Relaxed structures from a DFT study of the etch step (*Ge)(*Si)SiCl2 → the surface without it + SiCl2(g) (SiCl2 leaving; once the site has reacted with 1 Cl2) on Si0.5Ge0.5(100)-(2×1), with one Cl on each dimer atom

They can include metastable forms and reference structures, such as a clean host or a free molecule. Learned potentials proposed many of the starting structures, and made any amorphous part.

A slab (Cl8Ge28H16Si27), relaxed in r2SCAN+rVV10 with the first 32 atoms held:
79
Lattice="11.0667 0 0 0 11.0667 0 0 0 27.5" pbc="T T F"
H 3.596 0.844 6.008
H 9.13 0.837 6.005
H 4.705 1.918 6.013
H 10.255 1.961 6.027
H 0.814 3.578 6.035
H 6.37 3.603 6.013
H 1.926 4.693 6.019
H 7.489 4.716 6.039
H 9.122 6.337 6.039
H 3.593 6.367 6
H 4.722 7.495 6.027
H 10.248 7.492 6.04
H 0.82 9.111 6.042
H 6.348 9.117 6.04
H 1.931 10.231 6.012
H 7.464 10.232 6.009
Ge 2.767 0 6.954
Ge 8.3 0 6.954
Si 0 2.767 6.954
Ge 5.533 2.767 6.954
Ge 2.767 5.533 6.954
Si 8.3 5.533 6.954
Si 0 8.3 6.954
Si 5.533 8.3 6.954
Si 1.383 1.383 8.337
Ge 6.917 1.383 8.337
Si 4.15 4.15 8.337
Ge 9.683 4.15 8.337
Si 1.383 6.917 8.337
Si 6.917 6.917 8.337
Ge 4.15 9.683 8.337
Ge 9.683 9.683 8.337
Si 2.737 2.799 9.663
Si 0.041 5.513 9.721
Ge 5.523 5.545 9.711
Ge 2.724 8.31 9.728
Si 8.264 8.289 9.677
Si 5.548 11.055 9.732
Ge 0.005 0.04 9.756
Ge 8.355 2.718 9.764
Ge 4.119 1.41 11.024
Si 6.95 4.142 10.992
Ge 9.633 6.895 11.026
Si 1.389 4.106 11.115
Si 1.383 9.717 11.093
Si 9.732 1.382 11.222
Ge 4.123 6.953 11.173
Ge 6.927 9.642 11.151
Si 2.762 0.022 12.408
Ge 5.566 2.855 12.382
Si 8.2 5.502 12.38
Ge 11.02 8.331 12.403
Si 0.075 2.737 12.563
Ge 2.755 5.484 12.573
Si 5.53 8.287 12.601
Ge 8.371 11.015 12.615
Ge 9.683 4.228 13.786
Si 6.684 6.606 13.826
Si 4.133 9.784 13.82
Si 1.493 1.344 13.916
Ge 6.827 1.379 13.851
Ge 4.525 4.442 13.933
Ge 1.274 6.921 13.89
Si 9.732 9.575 13.994
Ge 2.325 8.79 15.021
Si 5.026 0.49 15.113
Ge 3.432 2.398 15.103
Si 10.5 6.013 15.132
Ge 8.615 7.625 15.087
Ge 8.192 2.891 15.157
Si 0.577 10.518 15.168
Cl 9.38 1.732 16.529
Cl 7.012 4.187 16.452
Cl 10.943 5.452 17.048
Cl 2.989 8.174 16.991
Cl 5.554 11.064 17.027
Cl 8.171 8.17 17.133
Cl 2.825 2.742 17.152
Cl 0.464 10.67 17.212
